Relaxed structures from a DFT study of these cases:
- H2 adsorbed on methylated amorphous SiO2 (a model of SiOCH), with 2.8 Si-CH3 and 1.4 OH per nm², carrying the product of O-H* + Ru(tmm)(CO)3 → O-Ru(CO)3(tmm·H)*
- the reaction Ru(CO)3(tmm·H)* + H2 → RuH(CO)3* + tmm·H2 on methylated amorphous SiO2 (a model of SiOCH), with 2.8 Si-CH3 and 1.4 OH per nm², carrying the product of O-H* + Ru(tmm)(CO)3 → O-Ru(CO)3(tmm·H)*
- the reaction Ru(CO)3(tmm·H)* + H2 → RuH(CO)3(tmm·H)* + H* (with that H on an atom that held the fragment) on methylated amorphous SiO2 (a model of SiOCH), with 2.8 Si-CH3 and 1.4 OH per nm², carrying the product of O-H* + Ru(tmm)(CO)3 → O-Ru(CO)3(tmm·H)*
- the reaction Ru(CO)3(tmm·H)* + H2 → Ru(CO)2(tmm·H)(H2)* + CO on methylated amorphous SiO2 (a model of SiOCH), with 2.8 Si-CH3 and 1.4 OH per nm², carrying the product of O-H* + Ru(tmm)(CO)3 → O-Ru(CO)3(tmm·H)*

They can include metastable forms and reference structures, such as a clean host or a free molecule. Learned potentials proposed many of the starting structures, and made any amorphous part.

A slab (C11H28O59RuSi29), relaxed in r2SCAN+rVV10 with the first 34 atoms held:
128
Lattice="12.0481 0 0 -0.1842 12.0409 0 0 0 30" pbc="T T F"
H 6.495 8.504 6
H 1.397 2.37 6.221
H 5.891 4.253 6.189
H 11.44 11.547 6.235
O 0.269 11.591 6.618
O 0.771 2.226 6.933
O 8.161 3.645 7.092
H 10.633 4.226 7.212
Si 6.606 3.958 7.436
Si 6.571 8.685 7.449
Si 0.771 0.764 7.654
O 7.192 10.182 7.744
H 2.94 4.14 7.884
Si 9.444 3.98 8.027
O 5.941 2.668 8.148
O 7.549 7.546 8.092
O 5.076 8.57 8.086
O 2.237 0.405 8.21
O 6.488 5.182 8.481
O 9.145 0.083 8.704
O 11.695 0.874 8.784
O 9.067 5.368 8.81
O 3.884 10.753 8.875
O 9.703 2.679 8.951
Si 7.654 6.183 8.968
Si 7.948 10.878 9.001
Si 3.326 0.06 9.346
Si 10.2 1.178 9.301
Si 4.285 9.267 9.312
O 8.806 9.659 9.647
O 2.968 8.441 9.835
O 6.863 11.426 10.101
O 5.329 9.28 10.562
O 2.308 11.819 10.685
Si 3.018 4.298 9.33
O 3.017 5.894 9.461
O 4.471 1.164 9.661
Si 5.367 2.513 9.669
O 4.386 3.745 9.99
O 1.806 3.603 10.155
O 7.311 6.46 10.518
Si 2.85 7.021 10.575
O 6.536 2.619 10.806
O 10.325 1.088 10.903
Si 9.199 9.489 11.217
O 1.404 6.784 11.278
O 11.728 3.258 11.535
O 10.666 10.055 11.503
O 4.135 7.028 11.579
Si 1.296 3.316 11.667
O 9.028 7.971 11.715
Si 7.088 11.471 11.715
O 9.037 3.163 11.846
Si 10.46 2.337 11.927
Si 4.977 8.392 11.913
Si 7.584 2.414 12.031
Si 7.688 7.089 11.951
Si 1.999 0.295 12.128
O 7.936 0.846 12.07
O 8.154 10.34 12.098
O 1.972 1.931 12.216
O 0.31 11.845 12.353
O 6.414 7.953 12.515
O 1.68 4.576 12.65
Si 1.152 6.125 12.745
O 5.85 11.279 12.737
Si 11.401 10.641 12.819
O 3.991 9.238 12.872
O 8.03 5.966 13.036
O 2.739 11.608 13.246
O 0.236 9.382 13.328
O 10.733 1.851 13.423
O 11.695 6.13 13.36
O 7.078 2.77 13.529
O 1.922 7.19 13.72
H 9.226 3.872 13.812
Si 3.363 10.277 13.944
O 10.373 11.284 13.905
Si 1.124 8.487 14.343
Si 5.958 11.265 14.401
Si 10.351 0.757 14.567
Si 8.499 5.786 14.587
O 9.14 4.284 14.681
H 7.084 9.142 14.675
H 8.274 10.434 14.722
O 6.219 0.744 14.92
O 8.779 1.058 14.895
Si 7.371 1.889 14.911
Si 11.309 6.476 14.943
O 2.268 9.5 14.872
O 4.523 10.73 14.947
O 9.721 6.805 14.978
C 7.272 10.154 15.036
H 1.77 0.897 15.077
H 6.193 5.583 15.377
O 0.081 7.84 15.4
H 1.294 2.509 15.637
C 7.083 6.119 15.708
H 6.858 7.188 15.687
O 11.299 0.959 15.806
H 11.408 4.16 15.783
C 1.903 1.637 15.861
H 2.959 1.93 15.864
H 0.898 5.027 16.004
C 11.857 5.115 16.056
H 7.232 10.142 16.128
H 6.216 3.467 16.366
C 7.104 2.841 16.457
H 1.876 11.104 16.583
H 7.948 3.463 16.736
H 7.294 5.845 16.741
O 10.074 9.582 16.971
H 11.596 5.341 17.092
C 1.61 1.066 17.209
C 10.572 10.579 17.204
H 6.916 2.122 17.257
C 1.562 11.721 17.415
Ru 11.572 0.21 17.71
H 0.749 2.89 17.938
C 0.998 1.868 18.201
C 10 1.136 18.278
H 9.335 5.464 18.41
H 1.818 11.334 18.394
O 9.105 1.695 18.711
H 9.104 4.855 18.768
H 1.21 1.698 19.251
C 11.655 11.617 19.443
O 11.803 11.218 20.507

A slab (C11H28O59RuSi29), relaxed in r2SCAN+rVV10 with the first 34 atoms held:
128
Lattice="12.0481 0 0 -0.1842 12.0409 0 0 0 30" pbc="T T F"
H 6.495 8.504 6
H 1.397 2.37 6.221
H 5.891 4.253 6.189
H 11.44 11.547 6.235
O 0.269 11.591 6.618
O 0.771 2.226 6.933
O 8.161 3.645 7.092
H 10.633 4.226 7.212
Si 6.606 3.958 7.436
Si 6.571 8.685 7.449
Si 0.771 0.764 7.654
O 7.192 10.182 7.744
H 2.94 4.14 7.884
Si 9.444 3.98 8.027
O 5.941 2.668 8.148
O 7.549 7.546 8.092
O 5.076 8.57 8.086
O 2.237 0.405 8.21
O 6.488 5.182 8.481
O 9.145 0.083 8.704
O 11.695 0.874 8.784
O 9.067 5.368 8.81
O 3.884 10.753 8.875
O 9.703 2.679 8.951
Si 7.654 6.183 8.968
Si 7.948 10.878 9.001
Si 3.326 0.06 9.346
Si 10.2 1.178 9.301
Si 4.285 9.267 9.312
O 8.806 9.659 9.647
O 2.968 8.441 9.835
O 6.863 11.426 10.101
O 5.329 9.28 10.562
O 2.308 11.819 10.685
Si 3.017 4.298 9.327
O 3.031 5.895 9.448
O 4.467 1.163 9.657
Si 5.362 2.511 9.665
O 4.38 3.742 9.989
O 1.8 3.615 10.153
O 7.316 6.453 10.521
Si 2.858 7.018 10.562
O 6.521 2.606 10.799
O 10.33 1.102 10.905
Si 9.184 9.489 11.222
O 1.405 6.783 11.25
O 11.712 3.284 11.523
O 10.646 10.062 11.525
O 4.134 7.025 11.577
Si 1.277 3.322 11.66
O 9.021 7.97 11.729
Si 7.083 11.485 11.714
O 9.008 3.176 11.763
Si 10.428 2.378 11.912
Si 4.984 8.385 11.913
Si 7.581 2.432 12.017
Si 7.695 7.065 11.958
Si 1.989 0.298 12.123
O 7.929 0.856 12.087
O 8.136 10.34 12.099
O 1.952 1.934 12.21
O 0.302 11.845 12.358
O 6.415 7.925 12.521
O 1.664 4.582 12.648
Si 1.144 6.134 12.714
O 5.834 11.287 12.725
Si 11.377 10.662 12.835
O 4.002 9.231 12.879
O 8.056 5.93 13.032
O 2.728 11.602 13.24
O 11.678 6.164 13.308
O 10.715 1.885 13.405
O 0.195 9.4 13.371
O 7.045 2.797 13.501
O 1.906 7.2 13.697
Si 3.362 10.276 13.937
O 10.355 11.324 13.921
Si 1.112 8.489 14.341
Si 5.947 11.287 14.386
Si 10.332 0.811 14.555
Si 8.475 5.755 14.591
H 7.099 9.173 14.647
O 9.04 4.22 14.729
H 8.267 10.484 14.724
O 6.215 0.767 14.895
O 8.77 1.125 14.924
Si 7.348 1.936 14.884
Si 11.319 6.46 14.898
O 2.267 9.493 14.866
O 4.516 10.746 14.943
O 9.727 6.735 15
C 7.267 10.183 15.024
H 1.749 0.858 15.086
H 6.141 5.626 15.294
H 9.672 4.047 15.43
O 0.083 7.808 15.4
H 11.682 4.066 15.478
C 7.022 6.168 15.641
H 6.806 7.235 15.56
H 1.412 2.493 15.677
O 11.293 1.039 15.79
C 1.943 1.568 15.885
H 3.021 1.768 15.892
C 11.91 5.038 15.927
H 0.95 5.098 16.01
H 7.214 10.157 16.116
H 6.076 3.466 16.281
C 6.974 2.864 16.432
H 1.806 11.029 16.577
H 7.18 5.936 16.694
H 7.761 3.515 16.798
H 11.506 5.068 16.941
O 10.026 9.6 16.889
C 10.51 10.603 17.128
C 1.6 0.997 17.221
H 6.745 2.129 17.205
C 1.498 11.646 17.411
Ru 11.522 0.218 17.674
H 0.8 2.843 17.96
C 9.962 1.177 18.211
C 0.999 1.808 18.214
H 9.308 5.578 18.159
H 1.716 11.237 18.39
H 9.207 4.905 18.458
O 9.07 1.769 18.606
H 1.19 1.62 19.263
C 11.551 11.591 19.403
O 11.664 11.177 20.465

A slab (C11H26O59RuSi29), relaxed in r2SCAN+rVV10 with the first 34 atoms held:
126
Lattice="12.0481 0 0 -0.1842 12.0409 0 0 0 30" pbc="T T F"
H 6.495 8.504 6
H 1.397 2.37 6.221
H 5.891 4.253 6.189
H 11.44 11.547 6.236
O 0.269 11.59 6.618
O 0.771 2.226 6.933
O 8.161 3.645 7.092
H 10.634 4.226 7.212
Si 6.606 3.958 7.436
Si 6.571 8.685 7.449
Si 0.771 0.764 7.654
O 7.192 10.182 7.744
H 2.94 4.14 7.884
Si 9.444 3.98 8.027
O 5.941 2.668 8.148
O 7.549 7.546 8.092
O 5.076 8.57 8.086
O 2.237 0.405 8.21
O 6.488 5.182 8.481
O 9.145 0.083 8.704
O 11.695 0.874 8.784
O 9.067 5.368 8.81
O 3.884 10.753 8.875
O 9.703 2.679 8.951
Si 7.654 6.183 8.968
Si 7.948 10.878 9
Si 3.326 0.06 9.346
Si 10.2 1.178 9.301
Si 4.285 9.267 9.312
O 8.806 9.659 9.647
O 2.968 8.441 9.835
O 6.863 11.426 10.101
O 5.329 9.28 10.562
O 2.308 11.819 10.685
Si 3.018 4.299 9.331
O 3.025 5.894 9.464
O 4.474 1.163 9.662
Si 5.369 2.513 9.671
O 4.384 3.743 9.991
O 1.803 3.609 10.155
O 7.303 6.464 10.515
Si 2.851 7.022 10.576
O 6.534 2.625 10.815
O 10.318 1.081 10.903
Si 9.199 9.481 11.213
O 1.403 6.785 11.272
O 11.722 3.245 11.532
O 10.676 10.031 11.478
O 4.13 7.034 11.587
Si 1.29 3.314 11.665
O 9.02 7.966 11.72
Si 7.092 11.469 11.715
Si 10.461 2.321 11.935
O 9.039 3.156 11.864
Si 7.677 7.088 11.949
Si 4.973 8.398 11.916
Si 7.582 2.413 12.04
Si 1.998 0.3 12.128
O 7.934 0.846 12.066
O 8.163 10.342 12.096
O 1.975 1.936 12.216
O 0.302 11.859 12.32
O 6.41 7.958 12.518
O 1.656 4.575 12.652
Si 1.134 6.125 12.735
O 5.86 11.281 12.747
Si 11.418 10.634 12.78
O 3.992 9.255 12.868
O 8 5.951 13.027
O 11.667 6.159 13.324
O 0.296 9.398 13.271
O 2.72 11.612 13.261
O 10.747 1.829 13.427
O 7.079 2.757 13.545
O 1.909 7.169 13.727
H 9.245 3.875 13.784
Si 3.357 10.282 13.949
O 10.382 11.255 13.867
Si 1.129 8.491 14.32
Si 5.963 11.257 14.41
Si 10.358 0.713 14.557
Si 8.49 5.773 14.57
O 9.173 4.29 14.654
H 7.067 9.124 14.689
H 8.272 10.404 14.725
O 6.224 0.735 14.947
O 8.783 1.016 14.856
Si 7.394 1.864 14.915
Si 11.278 6.52 14.903
O 9.686 6.829 14.945
O 2.286 9.471 14.871
C 7.268 10.135 15.045
O 4.521 10.737 14.952
H 1.036 2.166 15.39
H 6.221 5.449 15.424
O 0.035 7.892 15.352
H 11.475 4.207 15.718
C 7.081 6.054 15.714
H 6.784 7.104 15.664
H 0.915 11.63 15.707
O 11.273 0.846 15.813
H 0.898 5.161 16.009
C 11.854 5.181 16.022
H 7.234 10.128 16.138
C 1.669 2.202 16.269
C 7.213 2.782 16.496
H 2.091 3.165 16.525
H 6.273 3.335 16.528
C 1.545 11.827 16.564
C 2.349 1.046 16.708
H 8.033 3.464 16.696
H 4.44 1.09 16.806
H 7.336 5.829 16.75
H 11.539 5.377 17.049
H 2.012 10.968 17.026
H 7.181 2.033 17.293
C 3.607 1.17 17.512
Ru 0.234 1.079 17.6
H 3.683 2.132 18.018
C 11.043 2.485 18.048
H 3.715 0.364 18.238
O 10.284 3.286 18.333
C 11.05 11.649 18.264
O 10.432 10.759 18.61
C 1.123 1.287 19.22
O 1.65 1.418 20.23

A slab (C11H28O59RuSi29), relaxed in r2SCAN+rVV10 with the first 34 atoms held:
128
Lattice="12.0481 0 0 -0.1842 12.0409 0 0 0 30" pbc="T T F"
H 6.495 8.504 6
H 1.397 2.37 6.221
H 5.891 4.253 6.189
H 11.44 11.547 6.235
O 0.269 11.591 6.618
O 0.771 2.226 6.933
O 8.161 3.645 7.092
H 10.633 4.226 7.212
Si 6.606 3.958 7.436
Si 6.571 8.685 7.449
Si 0.771 0.764 7.654
O 7.192 10.182 7.744
H 2.94 4.14 7.884
Si 9.444 3.98 8.027
O 5.941 2.668 8.148
O 7.549 7.546 8.092
O 5.076 8.57 8.086
O 2.237 0.405 8.21
O 6.488 5.182 8.481
O 9.145 0.083 8.704
O 11.695 0.874 8.784
O 9.067 5.368 8.81
O 3.884 10.753 8.875
O 9.703 2.679 8.951
Si 7.654 6.183 8.968
Si 7.948 10.878 9.001
Si 3.326 0.06 9.346
Si 10.2 1.178 9.301
Si 4.285 9.267 9.312
O 8.806 9.659 9.647
O 2.968 8.441 9.835
O 6.863 11.426 10.101
O 5.329 9.28 10.562
O 2.308 11.819 10.685
Si 3.018 4.298 9.33
O 3.015 5.893 9.463
O 4.471 1.164 9.661
Si 5.368 2.513 9.669
O 4.386 3.746 9.99
O 1.806 3.601 10.154
O 7.31 6.46 10.518
Si 2.849 7.021 10.576
O 6.536 2.62 10.807
O 10.326 1.088 10.903
Si 9.198 9.488 11.217
O 1.404 6.784 11.281
O 11.729 3.258 11.537
O 10.665 10.052 11.503
O 4.134 7.029 11.58
Si 1.297 3.315 11.667
O 9.025 7.97 11.716
Si 7.088 11.472 11.715
O 9.038 3.163 11.847
Si 10.462 2.336 11.929
Si 4.976 8.393 11.913
Si 7.585 2.414 12.031
Si 7.685 7.089 11.95
Si 1.999 0.295 12.128
O 7.937 0.847 12.068
O 8.154 10.34 12.098
O 1.972 1.93 12.216
O 0.31 11.843 12.35
O 6.413 7.955 12.515
O 1.685 4.574 12.649
Si 1.157 6.122 12.748
O 5.85 11.283 12.737
Si 11.403 10.638 12.817
O 3.99 9.24 12.871
O 8.02 5.965 13.037
O 2.738 11.609 13.247
O 0.241 9.378 13.323
O 10.736 1.848 13.423
O 11.703 6.124 13.368
O 7.08 2.769 13.53
O 1.928 7.188 13.723
H 9.231 3.879 13.81
Si 3.364 10.278 13.944
O 10.377 11.279 13.906
Si 1.129 8.486 14.341
Si 5.959 11.267 14.402
Si 10.353 0.754 14.567
Si 8.5 5.792 14.584
O 9.145 4.292 14.679
H 7.086 9.143 14.662
H 8.274 10.437 14.728
O 6.22 0.746 14.923
O 8.78 1.053 14.889
Si 7.375 1.887 14.911
Si 11.306 6.481 14.945
O 2.27 9.5 14.872
O 4.524 10.731 14.947
O 9.72 6.819 14.961
C 7.271 10.152 15.034
H 1.752 0.915 15.073
H 6.205 5.579 15.413
O 0.085 7.842 15.399
H 1.297 2.521 15.667
C 7.098 6.123 15.723
H 6.866 7.19 15.699
O 11.296 0.957 15.81
H 11.415 4.165 15.785
C 1.899 1.639 15.87
H 2.958 1.92 15.869
H 0.871 5.066 16.092
C 11.828 5.129 16.082
H 7.223 10.13 16.126
H 6.235 3.468 16.38
C 7.121 2.836 16.461
H 1.878 11.093 16.551
H 7.971 3.452 16.737
H 7.331 5.859 16.755
O 10.073 9.559 16.925
H 11.502 5.348 17.102
C 1.611 1.046 17.21
C 10.575 10.551 17.17
H 6.935 2.115 17.259
C 1.567 11.698 17.393
Ru 11.577 0.173 17.7
H 0.748 2.854 17.971
H 0.703 8.385 17.974
C 0.999 1.829 18.216
C 10 1.08 18.289
H 1.827 11.294 18.364
O 9.101 1.623 18.732
H 0.874 8.471 18.693
H 1.211 1.641 19.262
C 11.67 11.541 19.416
O 11.829 11.12 20.47

A slab (C11H28O59RuSi29), relaxed in r2SCAN+rVV10 with the first 34 atoms held:
128
Lattice="12.0481 0 0 -0.1842 12.0409 0 0 0 30" pbc="T T F"
H 6.495 8.504 6
H 1.397 2.37 6.221
H 5.891 4.253 6.189
H 11.44 11.547 6.235
O 0.269 11.591 6.618
O 0.771 2.226 6.933
O 8.161 3.645 7.092
H 10.633 4.226 7.212
Si 6.606 3.958 7.436
Si 6.571 8.685 7.449
Si 0.771 0.764 7.654
O 7.192 10.182 7.744
H 2.94 4.14 7.884
Si 9.444 3.98 8.027
O 5.941 2.668 8.148
O 7.549 7.546 8.092
O 5.076 8.57 8.086
O 2.237 0.405 8.21
O 6.488 5.182 8.481
O 9.145 0.083 8.704
O 11.695 0.874 8.784
O 9.067 5.368 8.81
O 3.884 10.753 8.875
O 9.703 2.679 8.951
Si 7.654 6.183 8.968
Si 7.948 10.878 9.001
Si 3.326 0.06 9.346
Si 10.2 1.178 9.301
Si 4.285 9.267 9.312
O 8.806 9.659 9.647
O 2.968 8.441 9.835
O 6.863 11.426 10.101
O 5.329 9.28 10.562
O 2.308 11.819 10.685
Si 3.018 4.298 9.33
O 3.016 5.894 9.462
O 4.471 1.164 9.661
Si 5.368 2.513 9.669
O 4.386 3.746 9.99
O 1.806 3.602 10.154
O 7.309 6.461 10.517
Si 2.849 7.021 10.575
O 6.536 2.619 10.807
O 10.326 1.088 10.903
Si 9.198 9.488 11.217
O 1.405 6.784 11.281
O 11.729 3.259 11.536
O 10.666 10.052 11.504
O 4.135 7.029 11.58
Si 1.297 3.315 11.667
O 9.026 7.97 11.716
Si 7.088 11.472 11.715
O 9.038 3.163 11.845
Si 10.461 2.337 11.928
Si 4.976 8.393 11.913
Si 7.585 2.414 12.031
Si 7.685 7.089 11.95
Si 1.999 0.295 12.128
O 7.937 0.846 12.069
O 8.154 10.34 12.098
O 1.972 1.93 12.216
O 0.31 11.843 12.352
O 6.413 7.955 12.516
O 1.685 4.574 12.649
Si 1.157 6.123 12.748
O 5.85 11.281 12.737
Si 11.402 10.639 12.819
O 3.99 9.24 12.871
O 8.02 5.965 13.036
O 2.739 11.609 13.247
O 0.238 9.38 13.328
O 10.734 1.851 13.423
O 11.702 6.124 13.367
O 7.081 2.77 13.53
O 1.926 7.189 13.722
H 9.231 3.878 13.814
Si 3.363 10.278 13.944
O 10.375 11.282 13.905
Si 1.127 8.486 14.344
Si 5.959 11.266 14.401
Si 10.353 0.756 14.567
Si 8.499 5.793 14.584
O 9.141 4.292 14.682
H 7.088 9.143 14.668
H 8.275 10.438 14.726
O 6.22 0.745 14.921
O 8.78 1.057 14.895
Si 7.374 1.888 14.911
Si 11.305 6.48 14.944
O 2.269 9.5 14.873
O 4.524 10.73 14.947
O 9.719 6.819 14.96
C 7.273 10.154 15.036
H 1.757 0.917 15.068
H 6.204 5.58 15.413
O 0.084 7.839 15.4
H 1.299 2.528 15.648
C 7.095 6.126 15.721
H 6.862 7.192 15.694
O 11.301 0.959 15.806
H 11.421 4.158 15.765
C 1.903 1.648 15.858
H 2.962 1.932 15.855
H 0.867 5.067 16.1
C 11.823 5.122 16.076
H 7.228 10.136 16.128
H 6.221 3.466 16.369
C 7.109 2.84 16.458
H 1.882 11.109 16.561
H 7.954 3.461 16.737
H 7.328 5.865 16.754
O 10.087 9.573 16.96
H 11.481 5.329 17.094
C 1.616 1.067 17.203
C 10.585 10.57 17.195
H 6.922 2.121 17.258
C 1.572 11.721 17.399
Ru 11.583 0.2 17.706
H 0.756 2.883 17.951
C 1.007 1.859 18.204
C 10.002 1.11 18.278
H 1.834 11.327 18.374
O 9.097 1.655 18.708
H 1.219 1.68 19.251
C 11.669 11.597 19.433
O 11.823 11.195 20.495
H 11.195 2.583 20.934
H 11.328 2.065 21.448

A slab (C11H26O59RuSi29), relaxed in r2SCAN+rVV10 with the first 34 atoms held:
126
Lattice="12.0481 0 0 -0.1842 12.0409 0 0 0 30" pbc="T T F"
H 6.495 8.504 6
H 1.397 2.37 6.221
H 5.891 4.253 6.189
H 11.44 11.547 6.235
O 0.269 11.591 6.618
O 0.771 2.226 6.933
O 8.161 3.645 7.092
H 10.633 4.226 7.212
Si 6.606 3.958 7.436
Si 6.571 8.685 7.449
Si 0.771 0.764 7.654
O 7.192 10.182 7.744
H 2.94 4.14 7.884
Si 9.444 3.98 8.027
O 5.941 2.668 8.148
O 7.549 7.546 8.092
O 5.076 8.57 8.086
O 2.237 0.405 8.21
O 6.488 5.182 8.481
O 9.145 0.083 8.704
O 11.695 0.874 8.784
O 9.067 5.368 8.81
O 3.884 10.753 8.875
O 9.703 2.679 8.951
Si 7.654 6.183 8.968
Si 7.948 10.878 9.001
Si 3.326 0.06 9.346
Si 10.2 1.178 9.301
Si 4.285 9.267 9.312
O 8.806 9.659 9.647
O 2.968 8.441 9.835
O 6.863 11.426 10.101
O 5.329 9.28 10.562
O 2.308 11.819 10.685
Si 3.018 4.298 9.33
O 3.016 5.893 9.462
O 4.471 1.164 9.661
Si 5.368 2.513 9.669
O 4.386 3.745 9.99
O 1.806 3.602 10.155
O 7.309 6.461 10.517
Si 2.849 7.021 10.575
O 6.536 2.619 10.807
O 10.327 1.088 10.903
Si 9.198 9.487 11.217
O 1.405 6.784 11.28
O 11.729 3.259 11.538
O 10.666 10.05 11.503
O 4.135 7.029 11.58
Si 1.298 3.315 11.668
O 9.025 7.969 11.716
Si 7.089 11.472 11.714
O 9.038 3.163 11.846
Si 10.462 2.336 11.929
Si 4.976 8.393 11.913
Si 7.585 2.414 12.03
Si 7.684 7.089 11.95
Si 1.998 0.295 12.128
O 7.938 0.846 12.069
O 8.154 10.34 12.097
O 1.972 1.93 12.217
O 0.31 11.843 12.351
O 6.413 7.956 12.516
O 1.686 4.575 12.649
Si 1.158 6.122 12.748
O 5.851 11.282 12.737
Si 11.403 10.638 12.817
O 3.989 9.24 12.87
O 8.018 5.965 13.037
O 2.738 11.609 13.248
O 0.239 9.379 13.327
O 10.734 1.849 13.424
O 11.703 6.124 13.366
O 7.08 2.768 13.529
O 1.928 7.189 13.722
H 9.227 3.88 13.815
Si 3.363 10.278 13.944
O 10.372 11.279 13.902
Si 1.128 8.486 14.343
Si 5.959 11.267 14.401
Si 10.351 0.753 14.566
Si 8.498 5.795 14.585
O 9.138 4.292 14.683
H 7.09 9.145 14.667
H 8.276 10.44 14.726
O 6.22 0.745 14.922
O 8.779 1.056 14.895
Si 7.373 1.889 14.911
Si 11.306 6.481 14.943
O 2.27 9.5 14.873
O 4.525 10.73 14.947
O 9.72 6.82 14.958
C 7.273 10.155 15.035
H 1.802 0.903 15.1
H 6.199 5.603 15.411
O 0.085 7.839 15.4
H 1.274 2.495 15.674
C 7.098 6.134 15.725
H 6.88 7.204 15.709
O 11.298 0.949 15.807
H 11.417 4.159 15.765
C 1.9 1.635 15.897
H 2.948 1.954 15.927
H 0.866 5.063 16.097
C 11.822 5.122 16.075
H 7.228 10.137 16.127
H 6.237 3.493 16.353
C 7.108 2.845 16.455
H 1.886 11.091 16.58
H 7.964 3.447 16.745
H 7.328 5.859 16.754
O 10.067 9.536 16.92
H 11.483 5.33 17.093
C 1.594 1.039 17.232
C 10.567 10.53 17.159
H 6.894 2.131 17.253
C 1.558 11.693 17.418
Ru 11.557 0.158 17.697
H 0.706 2.842 17.978
C 0.961 1.819 18.229
C 9.961 1.041 18.259
H 1.803 11.291 18.394
O 9.043 1.566 18.687
H 1.164 1.637 19.278
C 11.623 11.54 19.424
O 11.758 11.133 20.486

A slab (C7H20O59RuSi29), relaxed in r2SCAN+rVV10 with the first 34 atoms held:
116
Lattice="12.0481 0 0 -0.1842 12.0409 0 0 0 30" pbc="T T F"
H 6.495 8.504 6
H 1.397 2.37 6.221
H 5.891 4.253 6.189
H 11.44 11.547 6.235
O 0.269 11.591 6.618
O 0.771 2.226 6.933
O 8.161 3.645 7.092
H 10.633 4.226 7.212
Si 6.606 3.958 7.436
Si 6.571 8.685 7.449
Si 0.771 0.764 7.654
O 7.192 10.182 7.744
H 2.94 4.14 7.884
Si 9.444 3.98 8.027
O 5.941 2.668 8.148
O 7.549 7.546 8.092
O 5.076 8.57 8.086
O 2.237 0.405 8.21
O 6.488 5.182 8.481
O 9.145 0.083 8.704
O 11.695 0.874 8.784
O 9.067 5.368 8.81
O 3.884 10.753 8.875
O 9.703 2.679 8.951
Si 7.654 6.183 8.968
Si 7.948 10.878 9.001
Si 3.326 0.06 9.346
Si 10.2 1.178 9.301
Si 4.285 9.267 9.312
O 8.806 9.659 9.647
O 2.968 8.441 9.835
O 6.863 11.426 10.101
O 5.329 9.28 10.562
O 2.308 11.819 10.685
Si 3.015 4.298 9.331
O 3.01 5.893 9.468
O 4.472 1.164 9.663
Si 5.367 2.515 9.669
O 4.384 3.746 9.989
O 1.804 3.596 10.151
O 7.307 6.462 10.517
Si 2.848 7.023 10.579
O 6.537 2.631 10.806
O 10.325 1.089 10.905
Si 9.205 9.481 11.211
O 1.405 6.792 11.288
O 11.727 3.26 11.538
O 10.686 10.021 11.471
O 4.134 7.031 11.582
Si 1.298 3.314 11.666
O 9.021 7.968 11.718
Si 7.095 11.468 11.715
Si 10.468 2.333 11.931
O 9.041 3.158 11.87
Si 4.971 8.398 11.915
Si 7.579 2.416 12.034
Si 7.677 7.092 11.951
Si 2.004 0.293 12.132
O 7.932 0.85 12.057
O 8.177 10.35 12.094
O 1.966 1.927 12.216
O 0.314 11.831 12.336
O 6.41 7.964 12.517
O 1.684 4.574 12.643
O 5.867 11.27 12.747
Si 1.155 6.121 12.751
Si 11.423 10.61 12.782
O 3.983 9.25 12.864
O 8.007 5.967 13.038
O 0.263 9.36 13.299
O 2.733 11.614 13.263
O 10.764 1.831 13.424
O 11.697 6.126 13.361
O 7.066 2.765 13.533
O 1.927 7.172 13.737
H 9.22 3.89 13.754
O 10.366 11.251 13.845
Si 3.36 10.278 13.952
Si 1.133 8.479 14.346
Si 5.963 11.257 14.413
Si 10.319 0.705 14.504
O 9.168 4.285 14.634
Si 8.503 5.778 14.579
H 7.061 9.127 14.719
H 8.275 10.398 14.73
O 8.759 1.008 14.813
O 6.21 0.739 14.931
Si 7.373 1.869 14.901
Si 11.303 6.478 14.942
O 2.278 9.485 14.876
O 9.714 6.812 14.963
O 4.528 10.719 14.951
C 7.271 10.142 15.059
H 6.231 5.48 15.437
O 0.069 7.849 15.394
C 7.103 6.065 15.731
H 6.824 7.12 15.701
H 0.036 10.708 15.699
O 11.177 0.875 15.847
H 11.434 4.159 15.762
H 0.878 5.068 16.083
C 11.835 5.125 16.069
H 7.239 10.15 16.152
C 7.237 2.776 16.49
H 6.33 3.379 16.531
H 8.097 3.408 16.691
H 7.359 5.821 16.762
Ru -0.073 11.651 16.993
H 11.505 5.331 17.09
H 7.163 2.02 17.275
C 10.986 10.25 17.597
C 1.412 10.73 17.683
O 10.327 9.375 17.929
O 2.338 10.167 18.044
C 11.944 0.847 18.597
O 11.791 1.415 19.566
